Relaxed point defects in CuLi5S3 (Imm2)

Each is one defect in a periodic cell, named by the atoms that it adds and removes. Nearby atoms may have rearranged, and its site needn't be the most stable one. Unless it was free, the lattice is the bulk crystal's, which may come from another functional.

Ni in place of one Cu atom (Cu7Li40NiS24, charge +1, atomic moments summing to 1.8 μB), relaxed in r2SCAN:
72
Lattice="7.9659 0 -5.6278 -7.9659 0 -5.6278 0 11.9558 0" pbc="T T T"
S -0.014 4.071 -11.203
S -0.022 7.89 -11.215
Li -0.006 1.975 -9.822
Ni 0.056 5.986 -9.814
Li -0.008 9.98 -9.823
S -1.934 5.977 -8.534
S 1.984 5.971 -8.493
S -1.999 1.966 -8.43
S 1.992 1.965 -8.43
S -2.001 9.989 -8.43
S 1.99 9.987 -8.431
Cu -5.973 0 -7.018
Cu -1.991 0 -7.014
Li -3.987 1.934 -7.046
Li -0.003 1.931 -7.042
Li 3.983 1.934 -7.043
Li -1.979 3.943 -7.03
Li 1.985 3.933 -7.014
Li 5.947 3.978 -7.044
Li -3.99 5.977 -7.04
Li -0.009 5.977 -6.953
Li 3.99 5.975 -7.012
Li -1.98 8.012 -7.03
Li 1.982 8.018 -7.016
Li 5.943 7.978 -7.048
Li -3.988 10.021 -7.046
Li -0.004 10.023 -7.042
Li 3.981 10.019 -7.044
Cu 1.988 11.952 -7.014
Cu 5.967 11.953 -7.018
S -3.976 0 -5.658
S -0.001 -0.001 -5.659
S 3.97 -0.001 -5.656
S -3.972 4.012 -5.625
S -0.002 4.003 -5.614
S 3.969 4.007 -5.615
S -3.974 7.941 -5.625
S 3.966 7.948 -5.617
S -0.003 7.951 -5.614
Li -5.964 -0.001 -4.218
Li -1.983 0 -4.207
Li 1.978 0 -4.203
Li 5.957 0 -4.217
Li -3.963 1.979 -4.217
Li -0.003 1.99 -4.219
Li 3.957 1.982 -4.216
Li -5.928 3.95 -4.235
Li -1.985 4.011 -4.225
Li 1.983 4.014 -4.224
Li 5.92 3.963 -4.232
Cu -3.985 5.973 -4.246
Cu -0.003 5.977 -4.228
Cu 3.995 5.978 -4.204
Li -1.987 7.942 -4.226
Li 1.982 7.942 -4.225
Li -5.93 8 -4.236
Li 5.916 7.993 -4.233
Li -3.965 9.975 -4.219
Li -0.004 9.965 -4.22
Li 3.956 9.974 -4.217
S -2.011 5.977 -2.856
S 2.003 5.978 -2.856
S -1.988 1.971 -2.786
S 1.977 1.974 -2.781
S -1.99 9.984 -2.789
S 1.976 9.982 -2.782
Li -0.01 5.976 -1.477
Li -0.008 1.912 -1.43
Li 2.006 3.983 -1.416
Li 2.006 7.972 -1.418
Li -0.01 10.042 -1.432
S -0.004 -0.001 -0.022

Ni in place of one Cu atom (Cu7Li40NiS24, charge +3, atomic moments summing to 3.6 μB), relaxed in r2SCAN:
72
Lattice="7.9659 0 -5.6278 -7.9659 0 -5.6278 0 11.9558 0" pbc="T T T"
S 0 4.087 -11.191
S -0.011 7.868 -11.193
Li -2.007 0.001 -9.836
Li -0.01 1.992 -9.832
Ni 0.004 5.977 -9.798
Li -0.009 9.963 -9.829
S -1.978 5.988 -8.555
S 1.977 5.97 -8.548
S -2 1.957 -8.425
S 1.988 1.953 -8.437
S -1.999 10.002 -8.423
S 1.993 10.004 -8.437
Cu 1.987 0.001 -7.034
Li -3.989 1.987 -7.044
Li -0.008 1.986 -7.042
Li 3.981 1.982 -7.044
Li -5.956 3.986 -7.04
Li -1.982 3.96 -7.035
Li 1.976 3.956 -7.033
Li 5.955 3.987 -7.041
Li -3.988 5.979 -7.03
Li -0.004 5.983 -6.956
Li 3.982 5.978 -7.04
Li -5.955 7.969 -7.033
Li -1.98 8.003 -7.028
Li 1.977 8.001 -7.034
Li 5.955 7.973 -7.042
Li -3.988 9.962 -7.043
Li -0.003 9.97 -7.04
Li 3.982 9.974 -7.042
Cu -5.962 11.943 -6.971
Cu 5.954 11.946 -7.003
Cu -1.978 11.952 -7.005
S 0.024 0.002 -5.688
S 3.942 0.002 -5.68
S -3.945 11.954 -5.688
S -3.966 4.023 -5.621
S -0.004 4.019 -5.604
S 3.959 4.023 -5.618
S -3.967 7.932 -5.616
S 0.002 7.942 -5.603
S 3.964 7.938 -5.623
Li -5.97 0 -4.236
Li -1.982 0.002 -4.184
Li -3.955 1.997 -4.224
Li 0.003 2.005 -4.207
Li 3.947 1.993 -4.21
Li -5.92 3.942 -4.245
Li 5.915 3.948 -4.239
Li -1.987 3.978 -4.232
Li 1.978 3.975 -4.227
Cu -3.961 5.968 -4.225
Cu 0.004 5.961 -4.183
Cu 3.959 5.974 -4.239
Li -5.924 8.007 -4.242
Li -1.982 7.971 -4.233
Li 1.98 7.971 -4.227
Li 5.912 8.014 -4.239
Li -3.955 9.96 -4.224
Li 0.006 9.951 -4.21
Li 3.95 9.965 -4.212
Li 1.98 0.002 -4.148
S -1.996 5.976 -2.884
S 2.011 5.978 -2.883
S -1.992 1.964 -2.777
S 1.98 1.967 -2.763
S -1.988 9.994 -2.78
S 1.98 9.988 -2.761
Li -0.004 5.977 -1.463
Li -0.002 1.961 -1.424
Li -0.005 9.987 -1.422
S -0.024 11.952 -0.048

Ni in place of one Cu atom (Cu7Li40NiS24, atomic moments summing to 1 μB), loosely relaxed in r2SCAN:
72
Lattice="7.9659 0 -5.6278 -7.9659 0 -5.6278 0 11.9558 0" pbc="T T T"
Li -1.984 4.026 -9.851
Ni -0.005 5.983 -9.862
Li -0.009 2.003 -9.847
Li 1.966 4.024 -9.849
Li 1.968 7.93 -9.848
Li -0.009 9.95 -9.848
Li -1.998 11.955 -9.839
Li 1.984 11.955 -9.838
S -1.97 5.979 -8.458
S 1.961 5.978 -8.462
S -2.001 1.966 -8.424
S 1.983 1.967 -8.423
S -2.002 9.986 -8.425
S 1.983 9.986 -8.425
Li -3.992 1.946 -7.04
Li -0.008 1.944 -7.041
Li 3.975 1.946 -7.04
Li -1.997 3.97 -7.03
Li 1.98 3.972 -7.031
Li 5.964 3.979 -7.037
Li -3.983 5.977 -7.024
Li -0.005 5.976 -7.02
Li 3.967 5.976 -7.024
Li -1.997 7.984 -7.03
Li 1.979 7.981 -7.031
Li 5.963 7.975 -7.038
Li -3.993 10.007 -7.041
Li -0.009 10.008 -7.042
Li 3.975 10.007 -7.041
Cu -5.982 11.954 -7.02
Cu -1.999 11.954 -7.019
Cu 1.985 11.954 -7.019
Cu 5.969 11.954 -7.02
S -3.989 11.954 -5.656
S -0.007 11.954 -5.656
S 3.975 11.954 -5.656
S -3.996 4.008 -5.612
S -0.01 4.005 -5.61
S 3.977 4.006 -5.612
S -3.997 7.944 -5.611
S -0.01 7.947 -5.61
S 3.977 7.946 -5.611
Li -1.999 -0.001 -4.209
Li 1.983 -0.001 -4.209
Li -3.993 1.998 -4.217
Li -0.009 1.997 -4.215
Li 3.975 1.998 -4.216
Li -2.003 4.026 -4.228
Li 1.985 4.025 -4.229
Cu -4.015 5.975 -4.205
Cu -0.009 5.976 -4.215
Cu 3.996 5.975 -4.2
Li -2.003 7.926 -4.229
Li 1.984 7.926 -4.23
Li 5.978 7.928 -4.223
Li -3.993 9.955 -4.218
Li -0.01 9.954 -4.217
Li 3.974 9.955 -4.218
S -2.014 5.976 -2.851
S -2.003 1.968 -2.797
S 1.983 1.968 -2.798
S 1.997 5.976 -2.85
S -2.003 9.985 -2.799
S 1.983 9.985 -2.799
Li -0.008 1.946 -1.416
Li 1.985 3.978 -1.409
Li -0.012 5.976 -1.417
Li 1.984 7.975 -1.41
Li -0.009 10.006 -1.416
S -0.007 0 -0.028
S -0.008 4.004 -0.011
S -0.01 7.945 -0.007

Ni in place of one Cu atom (Cu15Li80NiS48, charge -1), relaxed in r2SCAN:
144
Lattice="7.9659 0 -11.2556 7.9659 0 11.2556 7.9659 -11.9558 0" pbc="T T T"
Li 14.093 -7.801 -9.91
Li 9.967 -4.038 -9.851
Cu 11.993 -5.972 -9.784
S 13.953 -9.984 -8.432
S 9.954 -1.975 -8.421
Li 13.954 -7.946 -7.07
Cu 13.947 -11.944 -7.028
Cu 17.917 -11.943 -7.027
Li 11.966 -9.997 -7.046
Li 15.932 -9.993 -7.047
Li 11.994 -5.96 -7.034
Li 9.961 -3.984 -7.021
Li 11.949 -1.954 -7.036
Li 7.966 -1.95 -7.032
S 11.953 -7.942 -5.613
S 15.932 -7.947 -5.597
S 7.966 -4.01 -5.597
S 11.948 -4.004 -5.604
S 7.966 0 -5.649
Li 11.956 -9.958 -4.229
Li 15.932 -9.95 -4.218
Li 9.961 -7.93 -4.224
Li 13.939 -7.922 -4.231
Li 17.924 -7.922 -4.231
Cu 7.966 -5.98 -4.155
Cu 11.935 -5.977 -4.192
Cu 15.932 -5.978 -4.186
Li 5.974 -4.035 -4.207
Li 9.958 -4.035 -4.207
Li 13.934 -4.033 -4.225
Li 7.966 -2.001 -4.203
Li 11.94 -2.003 -4.215
Li 5.978 -0.001 -4.206
Li 9.954 -0.001 -4.206
S 9.974 -10.022 -2.83
S 13.943 -9.986 -2.795
S 17.921 -9.986 -2.795
S 9.949 -5.986 -2.829
S 13.935 -5.982 -2.834
S 5.979 -1.965 -2.79
S 9.953 -1.965 -2.79
S 13.935 -1.976 -2.8
Li 7.966 -10.067 -1.456
Li 11.945 -10.005 -1.413
Li 15.932 -10.005 -1.407
Li 19.919 -10.005 -1.413
Li 9.941 -8.024 -1.427
Li 13.926 -7.976 -1.396
Li 17.937 -7.976 -1.396
Li 11.93 -5.979 -1.379
Li 15.932 -5.985 -1.391
Li 6.006 -3.988 -1.374
Li 9.926 -3.988 -1.374
Li 13.933 -3.985 -1.401
Li 3.99 -1.958 -1.406
Li 7.966 -1.98 -1.364
Li 11.942 -1.958 -1.406
Li 15.932 -1.974 -1.418
Cu 1.998 -0.016 -1.394
Cu 5.979 -0.002 -1.384
Cu 9.953 -0.003 -1.384
Cu 13.933 -0.016 -1.395
Li 7.966 -6.025 -1.213
S 7.966 -8.118 -0.114
S 11.947 -11.951 -0.028
S 19.917 -11.951 -0.028
S 15.932 -11.948 -0.019
S 11.931 -7.938 0.018
S 15.932 -7.944 0.02
S 19.933 -7.938 0.018
S 3.977 -4.004 0.014
S 11.954 -4.004 0.014
S 15.932 -4.022 0.018
S 7.966 -4.003 0.052
Li 9.805 -7.801 1.346
Li 13.938 -11.946 1.422
Li 17.925 -11.946 1.422
Li 7.966 -9.973 1.367
Li 11.914 -9.921 1.408
Li 15.932 -9.947 1.414
Li 19.949 -9.921 1.409
Li 13.922 -7.912 1.4
Li 17.942 -7.913 1.4
Cu 15.932 -5.982 1.444
Li 5.979 -4.023 1.409
Li 9.953 -4.023 1.409
Li 13.931 -4.038 1.404
Li 3.985 -2 1.412
Li 7.966 -2.046 1.438
Li 11.947 -2 1.412
Li 15.932 -2.015 1.41
Li 1.987 0 1.419
Li 13.945 0 1.419
Cu 11.905 -5.972 1.472
Ni 7.966 -5.536 1.819
S 9.944 -9.984 2.824
S 13.933 -9.97 2.831
S 17.93 -9.97 2.831
S 13.943 -5.975 2.793
S 17.921 -5.976 2.793
S 5.989 -5.946 2.794
S 9.943 -5.946 2.794
S 13.944 -1.976 2.834
S 5.96 -1.938 2.841
S 9.972 -1.938 2.841
Cu 13.932 -11.944 4.233
Cu 17.931 -11.943 4.233
Li 11.931 -9.997 4.209
Li 15.932 -9.997 4.213
Li 13.933 -7.965 4.227
Li 17.931 -7.965 4.227
Li 9.943 -7.946 4.185
Li 11.904 -5.96 4.221
Li 15.932 -5.975 4.247
Li 6.018 -3.98 4.195
Li 9.914 -3.98 4.195
Li 13.937 -3.983 4.235
Li 7.966 -1.954 4.212
Li 11.949 -1.953 4.22
Li 7.966 -5.965 4.261
S 15.932 -11.953 5.594
S 11.944 -7.942 5.642
S 3.972 0.001 5.598
S 11.96 0.001 5.598
S 15.932 -7.943 5.652
S 7.966 -3.994 5.687
S 11.949 -4.004 5.652
Li 11.941 -9.958 7.026
Li 15.932 -9.961 7.027
Li 13.937 -7.93 7.032
Li 9.963 -4.033 7.031
Li 7.966 -1.998 7.043
Li 11.958 -2.003 7.041
Li 5.966 -0.014 7.029
Li 9.966 -0.014 7.029
Cu 11.963 -5.978 7.063
S 13.924 -10.021 8.425
S 9.963 -5.982 8.422
S 13.949 -5.986 8.427
S 9.963 -1.976 8.456
Li 13.956 -8.024 9.828
Li 11.968 -5.979 9.877
Li 9.965 -3.985 9.855
S 7.966 -0.045 11.215

Ni in place of one Cu atom (Cu15Li80NiS48, charge +2, atomic moments summing to 2.7 μB), relaxed in r2SCAN:
144
Lattice="7.9659 0 -11.2556 7.9659 0 11.2556 7.9659 -11.9558 0" pbc="T T T"
Li 13.888 -8.001 -9.867
Cu 11.929 -5.978 -9.864
Li 9.948 -4.012 -9.861
S 13.936 -9.993 -8.431
S 9.954 -1.959 -8.427
Li 11.944 -10 -7.045
Li 15.931 -10.015 -7.042
Li 13.943 -8.006 -7.027
Li 11.927 -5.978 -7.035
Li 9.955 -3.977 -7.04
Li 7.966 -1.967 -7.046
Li 11.945 -1.956 -7.045
Cu 5.975 -0.016 -7.018
Cu 9.956 -0.014 -7.019
S 7.965 -0.004 -5.669
S 11.955 -7.938 -5.625
S 15.931 -7.944 -5.62
S 7.965 -4.014 -5.619
S 11.955 -4.018 -5.625
Li 11.952 -9.954 -4.223
Li 15.931 -9.962 -4.22
Li 9.96 -7.932 -4.245
Li 13.941 -7.939 -4.231
Li 17.921 -7.938 -4.232
Cu 7.966 -5.978 -4.24
Cu 11.96 -5.978 -4.224
Cu 15.931 -5.978 -4.194
Li 5.971 -4.025 -4.246
Li 9.96 -4.025 -4.245
Li 13.941 -4.017 -4.231
Li 7.966 -2.006 -4.225
Li 11.953 -2.002 -4.223
Li 5.974 -0.009 -4.211
Li 9.957 -0.009 -4.212
S 9.965 -5.978 -2.865
S 13.943 -5.978 -2.859
S 9.955 -9.978 -2.792
S 13.942 -9.997 -2.802
S 17.921 -9.996 -2.803
S 5.976 -1.979 -2.793
S 9.956 -1.978 -2.792
S 13.943 -1.959 -2.802
Li 7.968 -5.978 -1.482
Cu 9.959 -11.954 -1.4
Cu 21.904 -11.952 -1.4
Li 7.965 -10.005 -1.434
Li 11.954 -10.003 -1.423
Li 15.932 -10.005 -1.42
Li 19.908 -10.003 -1.423
Li 9.983 -7.963 -1.423
Li 13.951 -7.981 -1.415
Li 17.912 -7.981 -1.415
Li 11.965 -5.978 -1.417
Li 15.932 -5.978 -1.404
Li 5.949 -3.993 -1.424
Li 9.984 -3.993 -1.423
Li 13.951 -3.975 -1.415
Li 3.978 -1.953 -1.423
Li 7.967 -1.951 -1.434
Li 11.955 -1.954 -1.423
Li 15.932 -1.951 -1.42
Cu 5.973 -0.003 -1.4
Cu 9.959 -0.004 -1.4
S 11.958 -7.943 0.008
S 15.931 -7.947 0.011
S 19.906 -7.944 0.009
S 3.975 -4.013 0.009
S 11.959 -4.013 0.009
S 15.932 -4.009 0.012
S 3.983 0 -0.044
S 7.966 -0.017 -0.042
S 11.949 0 -0.044
S 7.964 -7.873 0.054
S 7.966 -4.084 0.054
Li 13.94 -11.954 1.409
Li 17.924 -11.954 1.409
Li 7.965 -9.97 1.424
Li 11.966 -9.971 1.404
Li 15.931 -9.962 1.407
Li 19.896 -9.972 1.404
Li 10.008 -7.999 1.386
Li 13.949 -7.944 1.394
Li 17.913 -7.944 1.395
Cu 11.965 -5.978 1.396
Cu 15.931 -5.978 1.396
Li 5.923 -3.955 1.388
Li 10.01 -3.957 1.386
Li 13.95 -4.012 1.394
Li 3.965 -1.984 1.404
Li 7.967 -1.986 1.424
Li 11.967 -1.985 1.403
Li 15.932 -1.994 1.407
Li 1.992 -0.002 1.409
Li 13.94 -0.002 1.41
Ni 7.958 -5.977 1.472
S 5.991 -5.978 2.721
S 9.935 -5.978 2.713
S 9.96 -9.992 2.823
S 13.943 -9.997 2.828
S 17.919 -9.997 2.828
S 13.938 -5.978 2.765
S 17.923 -5.978 2.767
S 5.972 -1.965 2.824
S 9.961 -1.964 2.823
S 13.943 -1.959 2.828
Cu 13.941 -11.941 4.237
Cu 17.922 -11.94 4.237
Li 11.952 -10 4.209
Li 15.931 -9.989 4.21
Li 9.951 -8.005 4.226
Li 13.941 -7.979 4.215
Li 17.921 -7.979 4.216
Li 11.969 -5.978 4.216
Li 15.93 -5.978 4.217
Li 5.977 -3.951 4.229
Li 9.952 -3.951 4.226
Li 13.941 -3.977 4.215
Li 11.952 -1.956 4.21
Li 7.966 -1.941 4.214
Li 7.968 -5.978 4.302
S 15.932 -11.952 5.586
S 11.94 -7.936 5.628
S 15.931 -7.942 5.637
S 7.965 -4.012 5.635
S 11.94 -4.02 5.628
S 3.983 0 5.587
S 11.949 -0.001 5.587
Li 13.94 -11.947 7.044
Li 17.923 -11.948 7.044
Li 11.944 -9.953 7.031
Li 15.932 -9.95 7.031
Li 13.937 -7.931 7.009
Cu 11.937 -5.978 7.031
Li 9.955 -4.017 7.024
Li 7.966 -1.994 7.036
Li 11.945 -2.003 7.032
S 9.955 -5.978 8.395
S 13.934 -5.978 8.391
S 13.941 -9.978 8.463
S 9.956 -1.96 8.453
Li 13.914 -7.963 9.831
Li 11.933 -5.978 9.837
Li 9.947 -3.975 9.841
S 15.931 -11.939 11.213
